Relaxed surfaces of BaMnO3 (P63/mmc)

Miller indices refer to the conventional cell with roughly a = 5.7 Å, c = 4.8 Å. A slab's termination, or an adsorbate's site, needn't be the most stable one. Unless it was free, the lattice is the bulk crystal's, which may come from another functional.

A (10-10) slab with H added as an adsorbate (8 Ba, 1 H, 8 Mn and 24 O atoms, net moment 1 μB), relaxed in r2SCAN+U with the first 16 atoms held:
41
Lattice="4.8417 5.7154 0 -4.8417 5.7154 0 0 0 24.0473" pbc="T T F"
O -3.626 5.716 6.829
O 1.216 5.716 6.829
Ba 1.205 2.859 6.886
Ba 1.206 8.574 6.886
O -1.204 4.405 7.58
O 3.637 4.405 7.58
O -1.204 7.027 7.58
O 3.637 7.027 7.58
Mn -2.402 5.716 8.255
Mn -0.008 5.716 8.256
Mn 2.44 5.716 8.255
Mn 4.834 5.716 8.255
O -3.625 4.439 9.006
O 1.216 4.439 9.006
O -3.625 6.994 9.006
O 1.216 6.994 9.006
O -1.208 5.708 9.755
O 3.642 5.72 9.757
Ba -1.217 2.859 10.03
Ba -1.218 8.579 10.012
Ba -3.651 5.68 11.523
Ba 1.128 5.759 11.536
O 1.208 8.603 11.79
O 1.093 2.969 11.861
O -1.078 7.169 12.445
O -1.243 9.837 12.524
O -1.232 1.596 12.553
O -1.26 4.144 12.62
Mn -0.087 2.836 13.346
Mn 2.372 2.806 13.255
Mn -0.039 8.515 13.257
Mn 2.342 8.574 13.337
O 1.109 1.533 14.016
O 1.184 7.244 13.952
O 1.149 9.871 13.996
O 0.961 4.259 14.365
Ba 3.727 5.68 14.647
Ba -1.375 5.769 14.684
O -1.248 8.499 14.705
O -1.296 2.781 14.777
H 1.05 3.768 15.191

A (10-10) slab with H added as an adsorbate (8 Ba, 1 H, 8 Mn and 24 O atoms, net moment 1 μB), relaxed in r2SCAN+U with the first 16 atoms held:
41
Lattice="4.8417 5.7154 0 -4.8417 5.7154 0 0 0 24.0473" pbc="T T F"
O -3.626 5.716 6.829
O 1.216 5.716 6.829
Ba 1.205 2.859 6.886
Ba 1.206 8.574 6.886
O -1.204 4.405 7.58
O 3.637 4.405 7.58
O -1.204 7.027 7.58
O 3.637 7.027 7.58
Mn -2.402 5.716 8.255
Mn -0.008 5.716 8.256
Mn 2.44 5.716 8.255
Mn 4.834 5.716 8.255
O -3.625 4.439 9.006
O 1.216 4.439 9.006
O -3.625 6.994 9.006
O 1.216 6.994 9.006
O -1.209 5.704 9.763
O 3.634 5.727 9.763
Ba -1.192 2.859 10.016
Ba -1.078 8.573 10.01
Ba -3.542 5.725 11.534
Ba 1.301 5.709 11.543
O 1.303 8.579 11.646
O 1.384 2.86 11.851
O -1.01 7.287 12.518
O -1.011 9.861 12.514
O -0.92 1.582 12.704
O -0.919 4.143 12.706
Mn 0.252 8.576 13.205
Mn -2.217 2.862 13.291
Mn -2.178 8.572 13.303
Mn 0.296 2.861 13.374
O -3.441 4.194 13.922
O 1.402 7.248 13.923
O 1.506 4.165 14.038
O -3.338 7.264 14.033
Ba 3.826 5.609 14.683
Ba -1.037 5.826 14.682
O -0.951 8.57 14.7
O -0.653 2.863 15.137
H 0.141 2.888 15.686

A (10-10) slab with H added as an adsorbate (8 Ba, 1 H, 8 Mn and 24 O atoms, net moment 1 μB), relaxed in r2SCAN+U with the first 16 atoms held:
41
Lattice="4.8417 5.7154 0 -4.8417 5.7154 0 0 0 24.0473" pbc="T T F"
O -3.626 5.716 6.829
O 1.216 5.716 6.829
Ba 1.205 2.859 6.886
Ba 1.206 8.574 6.886
O -1.204 4.405 7.58
O 3.637 4.405 7.58
O -1.204 7.027 7.58
O 3.637 7.027 7.58
Mn -2.402 5.716 8.255
Mn -0.008 5.716 8.256
Mn 2.44 5.716 8.255
Mn 4.834 5.716 8.255
O -3.625 4.439 9.006
O 1.216 4.439 9.006
O -3.625 6.994 9.006
O 1.216 6.994 9.006
O -1.205 5.703 9.763
O 3.637 5.73 9.763
Ba -1.251 2.858 10.025
Ba -1.191 8.574 9.991
Ba -3.669 5.715 11.54
Ba 1.171 5.718 11.54
O 1.002 8.575 11.65
O 1.065 2.859 11.844
O -1.322 7.292 12.508
O -1.322 9.858 12.509
O -1.235 1.578 12.7
O -1.234 4.139 12.7
Mn -0.056 8.574 13.196
Mn 2.355 2.859 13.301
Mn 2.319 8.574 13.3
Mn -0.013 2.858 13.366
O 1.085 7.245 13.925
O 1.086 9.903 13.925
O 1.195 1.547 14.024
O 1.194 4.169 14.027
Ba 3.65 5.601 14.681
Ba -1.192 5.832 14.68
O -1.26 8.574 14.695
O -0.945 2.855 15.14
H -0.135 2.857 15.665

A (10-10) slab with H added as an adsorbate (8 Ba, 1 H, 8 Mn and 24 O atoms, net moment 1 μB), relaxed in r2SCAN+U with the first 16 atoms held:
41
Lattice="4.8417 5.7154 0 -4.8417 5.7154 0 0 0 24.0473" pbc="T T F"
O -3.626 5.716 6.829
O 1.216 5.716 6.829
Ba 1.205 2.859 6.886
Ba 1.206 8.574 6.886
O -1.204 4.405 7.58
O 3.637 4.405 7.58
O -1.204 7.027 7.58
O 3.637 7.027 7.58
Mn -2.402 5.716 8.255
Mn -0.008 5.716 8.256
Mn 2.44 5.716 8.255
Mn 4.834 5.716 8.255
O -3.625 4.439 9.006
O 1.216 4.439 9.006
O -3.625 6.994 9.006
O 1.216 6.994 9.006
O -1.21 5.72 9.758
O 3.64 5.71 9.756
Ba -1.218 2.86 10.012
Ba -1.229 8.579 10.027
Ba -3.634 5.682 11.522
Ba 1.249 5.756 11.533
O 1.121 8.6 11.788
O 1.231 2.964 11.859
O 3.407 7.17 12.449
O -1.273 4.121 12.524
O -1.285 7.312 12.551
O -1.256 9.856 12.608
Mn -0.044 2.804 13.256
Mn 2.368 8.515 13.262
Mn -2.427 8.553 13.342
Mn -0.012 8.576 13.328
O 1.224 1.538 14.019
O 1.138 7.247 13.954
O 1.177 9.873 13.992
O 1.371 4.266 14.363
Ba -1.36 5.688 14.647
O -1.266 2.787 14.707
Ba 3.734 5.762 14.678
O -1.218 8.506 14.77
H 1.29 3.772 15.19

A (10-10) slab (8 Ba, 8 Mn and 24 O atoms), relaxed in r2SCAN+U with the first 16 atoms held:
40
Lattice="4.8417 5.7154 0 -4.8417 5.7154 0 0 0 24.0473" pbc="T T F"
O -3.626 5.716 6.829
O 1.216 5.716 6.829
Ba 1.205 2.859 6.886
Ba 1.206 8.574 6.886
O -1.204 4.405 7.58
O 3.637 4.405 7.58
O -1.204 7.027 7.58
O 3.637 7.027 7.58
Mn -2.402 5.716 8.255
Mn -0.008 5.716 8.256
Mn 2.44 5.716 8.255
Mn 4.834 5.716 8.255
O -3.625 4.439 9.006
O 1.216 4.439 9.006
O -3.625 6.994 9.006
O 1.216 6.994 9.006
O -1.204 5.716 9.759
O 3.638 5.716 9.759
Ba -1.227 2.858 10.013
Ba -1.225 8.574 10.013
Ba -3.653 5.716 11.538
Ba 1.189 5.716 11.539
O 1.144 2.858 11.791
O 1.145 8.574 11.791
O -1.277 1.582 12.544
O -1.277 4.135 12.544
O -1.277 7.297 12.543
O -1.277 9.85 12.543
Mn -0.05 2.858 13.294
Mn 2.343 2.858 13.296
Mn -0.05 8.574 13.293
Mn 2.343 8.574 13.296
O 1.144 1.547 13.97
O 1.144 4.169 13.97
O 1.144 7.263 13.97
O 1.144 9.885 13.97
O -1.274 2.858 14.722
Ba -1.24 5.717 14.662
Ba 3.604 5.716 14.662
O -1.274 8.574 14.721
